Relaxed structures from a DFT study of imidazole adsorbed on amorphous SiO2 with 4.1 Si-CH3 per nm²

They can include metastable forms and reference structures, such as a clean host or a free molecule. Learned potentials proposed many of the starting structures, and made any amorphous part.

A slab (C9H28N2O54Si29), relaxed in r2SCAN+rVV10 with the first 34 atoms held:
122
Lattice="12.0481 0 0 -0.1842 12.0409 0 0 0 32" pbc="T T F"
H 6.495 8.504 5
H 1.397 2.37 5.221
H 5.891 4.253 5.189
H 11.44 11.547 5.236
O 0.269 11.591 5.618
O 0.771 2.226 5.933
O 8.161 3.645 6.092
H 10.633 4.226 6.212
Si 6.606 3.958 6.436
Si 6.571 8.685 6.449
Si 0.771 0.764 6.654
O 7.192 10.182 6.744
H 2.94 4.14 6.884
Si 9.444 3.98 7.027
O 5.941 2.668 7.147
O 7.549 7.546 7.092
O 5.076 8.57 7.086
O 2.237 0.405 7.21
O 6.488 5.182 7.481
O 9.145 0.083 7.704
O 11.695 0.874 7.784
O 9.067 5.368 7.81
O 3.884 10.753 7.875
O 9.703 2.679 7.951
Si 7.654 6.183 7.968
Si 7.948 10.878 8
Si 3.326 0.06 8.346
Si 10.2 1.178 8.301
Si 4.285 9.267 8.312
O 8.806 9.659 8.647
O 2.967 8.441 8.835
O 6.863 11.426 9.101
O 5.329 9.28 9.562
O 2.308 11.819 9.685
Si 2.994 4.308 8.334
O 2.986 5.9 8.492
O 4.469 1.165 8.659
Si 5.352 2.519 8.663
O 4.365 3.747 8.988
O 1.775 3.616 9.147
O 7.328 6.451 9.529
Si 2.833 7.035 9.604
O 6.507 2.622 9.817
O 10.336 1.092 9.901
Si 9.222 9.483 10.206
O 1.407 6.818 10.346
O 10.696 10.054 10.448
O 11.709 3.285 10.566
O 4.134 7.037 10.595
Si 1.282 3.347 10.671
O 9.04 7.971 10.714
Si 7.106 11.455 10.71
O 9.018 3.147 10.813
Si 10.448 2.345 10.926
Si 4.976 8.405 10.918
Si 7.582 2.402 11.011
Si 7.699 7.089 10.966
Si 2.023 0.327 11.127
O 7.935 0.838 11.061
O 8.195 10.348 11.094
O 1.971 1.958 11.194
O 0.34 11.857 11.361
O 6.416 7.96 11.513
O 1.677 4.601 11.645
O 5.883 11.238 11.743
Si 1.193 6.157 11.831
Si 11.45 10.618 11.761
O 3.98 9.268 11.853
O 8.04 5.998 12.086
O 0.312 9.368 12.22
O 2.804 11.687 12.244
O 10.744 1.795 12.401
O 7.038 2.723 12.52
O 11.767 6.164 12.515
H 5.058 3.399 12.752
O 1.978 7.251 12.764
Si 3.385 10.326 12.932
O 10.406 11.22 12.866
H 10.398 4.324 13.201
H 8.884 3.51 13.251
H 4.253 5.755 13.264
Si 1.172 8.562 13.334
N 4.289 3.617 13.369
Si 6.002 11.201 13.404
Si 10.336 0.682 13.505
Si 8.584 5.887 13.635
C 3.854 4.857 13.711
H 7.126 9.087 13.683
H 8.322 10.37 13.722
C 9.46 4.266 13.754
O 6.225 0.686 13.923
O 8.774 1.003 13.851
Si 7.362 1.826 13.901
O 2.267 9.613 13.862
O 4.566 10.691 13.945
H 3.723 1.649 14.006
O 9.747 7.01 13.955
C 7.319 10.099 14.041
C 3.553 2.709 14.088
Si 11.333 6.656 14.053
O 0.098 8.037 14.413
N 2.884 4.803 14.596
H 6.368 5.442 14.634
H 6.736 7.162 14.616
H 0.382 0.749 14.753
C 2.691 3.464 14.838
H 9.681 3.948 14.769
C 7.165 6.172 14.782
C 11.373 0.858 15.008
H 11.866 4.426 15.009
H 7.28 10.089 15.133
C 11.814 5.452 15.367
H 11.236 1.837 15.471
C 7.109 2.77 15.455
H 1.951 3.12 15.544
H 6.072 3.109 15.499
H 7.76 3.619 15.627
H 11.129 0.092 15.747
H 0.762 5.723 15.717
H 7.481 6.122 15.826
H 11.119 5.494 16.209
H 7.248 2.059 16.274

A slab (C9H28N2O54Si29), relaxed in r2SCAN+rVV10 with the first 34 atoms held:
122
Lattice="12.0481 0 0 -0.1842 12.0409 0 0 0 32" pbc="T T F"
H 6.495 8.504 5
H 1.397 2.37 5.221
H 5.891 4.253 5.189
H 11.44 11.547 5.236
O 0.269 11.591 5.618
O 0.771 2.226 5.933
O 8.161 3.645 6.092
H 10.633 4.226 6.212
Si 6.606 3.958 6.436
Si 6.571 8.685 6.449
Si 0.771 0.764 6.654
O 7.192 10.182 6.744
H 2.94 4.14 6.884
Si 9.444 3.98 7.027
O 5.941 2.668 7.147
O 7.549 7.546 7.092
O 5.076 8.57 7.086
O 2.237 0.405 7.21
O 6.488 5.182 7.481
O 9.145 0.083 7.704
O 11.695 0.874 7.784
O 9.067 5.368 7.81
O 3.884 10.753 7.875
O 9.703 2.679 7.951
Si 7.654 6.183 7.968
Si 7.948 10.878 8
Si 3.326 0.06 8.346
Si 10.2 1.178 8.301
Si 4.285 9.267 8.312
O 8.806 9.659 8.647
O 2.967 8.441 8.835
O 6.863 11.426 9.101
O 5.329 9.28 9.562
O 2.308 11.819 9.685
Si 2.996 4.308 8.333
O 2.989 5.901 8.492
O 4.469 1.165 8.659
Si 5.352 2.519 8.663
O 4.366 3.746 8.988
O 1.775 3.617 9.147
O 7.329 6.451 9.53
Si 2.834 7.035 9.604
O 6.508 2.622 9.816
O 10.337 1.092 9.901
Si 9.222 9.484 10.206
O 1.408 6.817 10.345
O 10.696 10.055 10.447
O 11.711 3.287 10.566
O 4.135 7.038 10.595
Si 1.283 3.348 10.671
O 9.04 7.971 10.714
Si 7.107 11.455 10.71
O 9.02 3.147 10.811
Si 10.45 2.346 10.925
Si 4.976 8.406 10.918
Si 7.584 2.402 11.01
Si 7.699 7.089 10.966
Si 2.024 0.328 11.127
O 7.936 0.838 11.061
O 8.195 10.348 11.094
O 1.972 1.959 11.193
O 0.341 11.858 11.361
O 6.417 7.961 11.513
O 1.68 4.603 11.644
O 5.885 11.24 11.743
Si 1.196 6.158 11.831
Si 11.45 10.619 11.76
O 3.981 9.271 11.854
O 8.039 6 12.088
O 0.311 9.369 12.22
O 2.806 11.69 12.244
O 10.746 1.795 12.4
O 7.042 2.725 12.519
O 11.772 6.164 12.518
H 5.096 3.492 12.733
O 1.981 7.256 12.76
Si 3.386 10.329 12.932
O 10.406 11.221 12.865
H 8.889 3.51 13.249
H 10.403 4.327 13.193
N 4.319 3.691 13.347
H 4.253 5.829 13.278
Si 1.173 8.565 13.333
Si 6.003 11.203 13.404
Si 10.337 0.682 13.504
Si 8.589 5.888 13.635
C 9.467 4.268 13.749
C 3.863 4.918 13.705
H 7.124 9.088 13.685
H 8.322 10.369 13.721
O 6.227 0.688 13.922
O 8.776 1.004 13.851
H 3.776 1.704 13.945
Si 7.364 1.828 13.9
O 2.267 9.618 13.861
O 4.567 10.693 13.946
C 3.591 2.76 14.045
O 9.751 7.011 13.954
C 7.32 10.101 14.041
Si 11.337 6.657 14.054
O 0.102 8.039 14.414
N 2.886 4.834 14.581
H 6.375 5.445 14.64
H 6.751 7.164 14.633
H 0.384 0.742 14.752
C 2.712 3.489 14.8
H 9.693 3.949 14.763
C 7.175 6.17 14.789
C 11.376 0.858 15.007
H 11.87 4.428 15.015
H 7.281 10.092 15.134
C 11.815 5.454 15.371
H 11.243 1.839 15.467
C 7.116 2.773 15.454
H 1.971 3.122 15.493
H 6.086 3.135 15.491
H 7.785 3.606 15.634
H 11.127 0.096 15.748
H 0.761 5.728 15.725
H 7.496 6.112 15.831
H 11.117 5.497 16.211
H 7.232 2.056 16.272

A slab (C9H28N2O54Si29), relaxed in r2SCAN+rVV10 with the first 34 atoms held:
122
Lattice="12.0481 0 0 -0.1842 12.0409 0 0 0 32" pbc="T T F"
H 6.495 8.504 5
H 1.397 2.37 5.221
H 5.891 4.253 5.189
H 11.44 11.547 5.236
O 0.269 11.591 5.618
O 0.771 2.226 5.933
O 8.161 3.645 6.092
H 10.633 4.226 6.212
Si 6.606 3.958 6.436
Si 6.571 8.685 6.449
Si 0.771 0.764 6.654
O 7.192 10.182 6.744
H 2.94 4.14 6.884
Si 9.444 3.98 7.027
O 5.941 2.668 7.147
O 7.549 7.546 7.092
O 5.076 8.57 7.086
O 2.237 0.405 7.21
O 6.488 5.182 7.481
O 9.145 0.083 7.704
O 11.695 0.874 7.784
O 9.067 5.368 7.81
O 3.884 10.753 7.875
O 9.703 2.679 7.951
Si 7.654 6.183 7.968
Si 7.948 10.878 8
Si 3.326 0.06 8.346
Si 10.2 1.178 8.301
Si 4.285 9.267 8.312
O 8.806 9.659 8.647
O 2.967 8.441 8.835
O 6.863 11.426 9.101
O 5.329 9.28 9.562
O 2.308 11.819 9.685
Si 2.995 4.307 8.334
O 2.99 5.9 8.487
O 4.468 1.165 8.661
Si 5.354 2.519 8.664
O 4.364 3.744 8.989
O 1.775 3.623 9.155
O 7.332 6.45 9.531
Si 2.844 7.033 9.6
O 6.506 2.619 9.818
O 10.336 1.088 9.901
Si 9.221 9.483 10.205
O 1.418 6.822 10.345
O 10.695 10.056 10.446
O 11.706 3.277 10.569
O 4.143 7.033 10.59
Si 1.276 3.346 10.675
O 9.042 7.971 10.715
Si 7.107 11.456 10.71
O 9.018 3.147 10.809
Si 10.442 2.34 10.928
Si 4.979 8.403 10.917
Si 7.581 2.404 11.016
Si 7.702 7.088 10.969
Si 2.021 0.325 11.126
O 7.935 0.838 11.057
O 8.194 10.347 11.094
O 1.971 1.957 11.196
O 0.341 11.854 11.367
O 6.42 7.963 11.513
O 1.66 4.599 11.659
O 5.883 11.237 11.741
Si 1.186 6.16 11.821
O 3.972 9.268 11.843
Si 11.446 10.616 11.761
O 8.043 6.002 12.094
O 0.314 9.363 12.209
O 2.812 11.698 12.246
O 10.733 1.786 12.403
O 7.044 2.722 12.52
O 11.75 6.194 12.478
H 4.884 4.805 12.636
H 4.526 2.293 12.759
O 1.973 7.23 12.785
Si 3.387 10.325 12.926
O 10.403 11.214 12.867
H 10.394 4.328 13.186
H 8.891 3.495 13.273
Si 1.168 8.561 13.328
N 4.092 2.955 13.38
C 4.282 4.312 13.382
Si 6.002 11.2 13.403
Si 10.322 0.676 13.511
Si 8.581 5.88 13.645
H 7.121 9.089 13.697
H 8.324 10.366 13.716
C 9.467 4.264 13.757
O 6.208 0.689 13.91
O 8.759 0.994 13.855
Si 7.35 1.831 13.899
O 2.265 9.611 13.852
O 4.569 10.677 13.942
Si 11.337 6.653 14.033
O 9.751 6.996 13.974
C 7.322 10.103 14.044
C 3.277 2.652 14.422
C 3.553 4.771 14.448
O 0.092 8.041 14.407
H 6.354 5.472 14.633
H 6.773 7.183 14.646
H 2.995 1.636 14.653
H 0.364 0.698 14.768
H 9.714 3.957 14.77
H 3.442 5.791 14.78
C 7.17 6.176 14.795
H -0.033 4.413 14.899
C 11.358 0.846 15.014
N 2.929 3.73 15.091
H 7.289 10.105 15.136
C 11.893 5.42 15.291
C 7.09 2.778 15.448
H 6.076 3.186 15.449
H 11.256 1.836 15.463
H 7.786 3.585 15.647
H 0.818 5.727 15.677
H 11.086 0.101 15.764
H 7.488 6.1 15.837
H 11.205 5.379 16.139
H 7.151 2.061 16.271

A slab (C9H28N2O54Si29), relaxed in r2SCAN+rVV10 with the first 34 atoms held:
122
Lattice="12.0481 0 0 -0.1842 12.0409 0 0 0 32" pbc="T T F"
H 6.495 8.504 5
H 1.397 2.37 5.221
H 5.891 4.253 5.189
H 11.44 11.547 5.236
O 0.269 11.591 5.618
O 0.771 2.226 5.933
O 8.161 3.645 6.092
H 10.633 4.226 6.212
Si 6.606 3.958 6.436
Si 6.571 8.685 6.449
Si 0.771 0.764 6.654
O 7.192 10.182 6.744
H 2.94 4.14 6.884
Si 9.444 3.98 7.027
O 5.941 2.668 7.147
O 7.549 7.546 7.092
O 5.076 8.57 7.086
O 2.237 0.405 7.21
O 6.488 5.182 7.481
O 9.145 0.083 7.704
O 11.695 0.874 7.784
O 9.067 5.368 7.81
O 3.884 10.753 7.875
O 9.703 2.679 7.951
Si 7.654 6.183 7.968
Si 7.948 10.878 8
Si 3.326 0.06 8.346
Si 10.2 1.178 8.301
Si 4.285 9.267 8.312
O 8.806 9.659 8.647
O 2.967 8.441 8.835
O 6.863 11.426 9.101
O 5.329 9.28 9.562
O 2.308 11.819 9.685
Si 2.995 4.308 8.334
O 2.988 5.9 8.492
O 4.469 1.165 8.659
Si 5.352 2.519 8.663
O 4.365 3.746 8.988
O 1.775 3.617 9.148
O 7.328 6.451 9.529
Si 2.835 7.035 9.604
O 6.506 2.621 9.818
O 10.336 1.091 9.901
Si 9.222 9.483 10.206
O 1.408 6.818 10.346
O 10.696 10.053 10.447
O 11.71 3.284 10.566
O 4.135 7.037 10.595
Si 1.282 3.347 10.671
O 9.04 7.971 10.714
Si 7.106 11.455 10.71
O 9.019 3.147 10.813
Si 10.448 2.344 10.925
Si 4.977 8.405 10.918
Si 7.583 2.402 11.011
Si 7.7 7.088 10.966
Si 2.023 0.327 11.127
O 7.935 0.838 11.06
O 8.195 10.348 11.094
O 1.973 1.959 11.194
O 0.34 11.859 11.359
O 6.417 7.96 11.513
O 1.675 4.601 11.646
O 5.884 11.24 11.743
Si 1.192 6.158 11.829
Si 11.452 10.617 11.759
O 3.982 9.269 11.854
O 8.041 5.997 12.085
O 0.318 9.369 12.215
O 2.804 11.687 12.244
O 10.744 1.793 12.4
O 7.04 2.723 12.52
O 11.766 6.168 12.511
H 5.027 3.318 12.753
O 1.979 7.249 12.765
Si 3.385 10.326 12.932
O 10.409 11.217 12.866
H 10.401 4.326 13.193
H 4.267 5.695 13.221
H 8.89 3.505 13.253
Si 1.174 8.562 13.332
N 4.271 3.56 13.379
Si 6.001 11.203 13.404
Si 10.337 0.679 13.504
Si 8.585 5.883 13.634
C 3.862 4.815 13.697
H 7.119 9.088 13.689
H 8.32 10.366 13.72
O 8.775 0.998 13.85
C 9.466 4.266 13.75
O 6.225 0.689 13.923
Si 7.365 1.825 13.901
O 2.268 9.613 13.862
O 4.565 10.694 13.946
Si 11.333 6.658 14.05
O 9.746 7.007 13.957
C 7.317 10.1 14.042
H 3.688 1.618 14.074
C 3.535 2.681 14.133
O 0.095 8.042 14.409
N 2.907 4.797 14.601
H 6.368 5.436 14.627
H 6.738 7.156 14.62
H 0.384 0.75 14.751
H 9.694 3.95 14.765
C 7.165 6.164 14.781
C 2.698 3.467 14.879
C 11.375 0.857 15.007
H 11.868 4.428 15.008
H 7.28 10.095 15.134
C 11.825 5.456 15.361
H 11.237 1.836 15.469
C 7.119 2.769 15.457
H 6.088 3.127 15.497
H 1.966 3.152 15.606
H 7.785 3.605 15.634
H 11.132 0.092 15.747
H 0.779 5.724 15.697
H 7.479 6.107 15.825
H 11.142 5.506 16.213
H 7.241 2.052 16.274

A slab (C9H28N2O54Si29), relaxed in r2SCAN+rVV10 with the first 34 atoms held:
122
Lattice="12.0481 0 0 -0.1842 12.0409 0 0 0 32" pbc="T T F"
H 6.495 8.504 5
H 1.397 2.37 5.221
H 5.891 4.253 5.189
H 11.44 11.547 5.236
O 0.269 11.591 5.618
O 0.771 2.226 5.933
O 8.161 3.645 6.092
H 10.633 4.226 6.212
Si 6.606 3.958 6.436
Si 6.571 8.685 6.449
Si 0.771 0.764 6.654
O 7.192 10.182 6.744
H 2.94 4.14 6.884
Si 9.444 3.98 7.027
O 5.941 2.668 7.147
O 7.549 7.546 7.092
O 5.076 8.57 7.086
O 2.237 0.405 7.21
O 6.488 5.182 7.481
O 9.145 0.083 7.704
O 11.695 0.874 7.784
O 9.067 5.368 7.81
O 3.884 10.753 7.875
O 9.703 2.679 7.951
Si 7.654 6.183 7.968
Si 7.948 10.878 8
Si 3.326 0.06 8.346
Si 10.2 1.178 8.301
Si 4.285 9.267 8.312
O 8.806 9.659 8.647
O 2.967 8.441 8.835
O 6.863 11.426 9.101
O 5.329 9.28 9.562
O 2.308 11.819 9.685
Si 2.995 4.306 8.337
O 2.982 5.899 8.486
O 4.467 1.166 8.658
Si 5.354 2.519 8.663
O 4.366 3.746 8.985
O 1.78 3.627 9.174
O 7.33 6.458 9.524
Si 2.85 7.033 9.6
O 6.518 2.621 9.801
O 10.338 1.094 9.903
Si 9.232 9.49 10.202
O 1.422 6.821 10.35
O 10.708 10.056 10.446
O 11.712 3.275 10.588
O 4.152 7.028 10.584
Si 1.283 3.339 10.692
O 9.057 7.976 10.709
Si 7.109 11.455 10.71
O 9.013 3.147 10.824
Si 10.438 2.342 10.936
Si 4.988 8.397 10.918
Si 7.569 2.405 11.016
Si 7.712 7.098 10.953
Si 2.035 0.318 11.136
O 7.93 0.839 11.055
O 8.209 10.356 11.091
O 1.98 1.954 11.218
O 0.348 11.858 11.372
O 6.44 7.973 11.5
O 1.661 4.596 11.685
O 5.89 11.22 11.745
Si 1.173 6.156 11.817
O 3.971 9.25 11.842
Si 11.454 10.62 11.763
O 8.081 5.986 12.049
O 0.317 9.365 12.225
O 2.808 11.662 12.25
O 10.726 1.793 12.416
O 7.02 2.716 12.514
O 11.727 6.195 12.468
O 1.957 7.206 12.804
Si 3.395 10.302 12.933
O 10.404 11.216 12.866
H 8.787 3.543 13.322
H 10.328 4.302 13.305
H 5.582 5.543 13.331
Si 1.168 8.553 13.338
Si 6.005 11.188 13.404
Si 10.297 0.673 13.508
Si 8.559 5.936 13.612
H 8.319 10.306 13.621
O 8.734 0.987 13.838
C 9.37 4.296 13.826
H 7.086 9.064 13.825
O 6.199 0.668 13.933
Si 7.319 1.824 13.887
O 2.279 9.582 13.869
O 4.584 10.636 13.949
Si 11.335 6.649 14.026
O 9.746 6.998 14.017
C 7.34 10.104 14.046
C 5.844 6.193 14.152
O 0.087 8.03 14.416
N 7.192 6.358 14.541
H 0.322 0.734 14.809
H 9.534 4.014 14.864
H 11.891 4.373 14.9
C 5.038 6.922 14.926
H 3.966 7.022 14.862
C 11.306 0.842 15.034
H 7.402 10.226 15.131
H 7.039 3.907 15.203
C 11.926 5.4 15.258
C 7.1 2.84 15.406
H 11.154 1.817 15.502
H 0.915 5.639 15.503
H 11.042 0.072 15.761
C 7.156 7.083 15.839
H 7.876 7.906 15.825
H 5.716 8.605 15.838
H 6.166 2.534 15.882
N 5.776 7.598 15.938
H 7.909 2.675 16.119
H 11.354 5.46 16.186
H 8.443 5.7 16.893
H 6.704 5.36 17.044
C 7.453 6.152 17.003
H 7.421 6.707 17.941
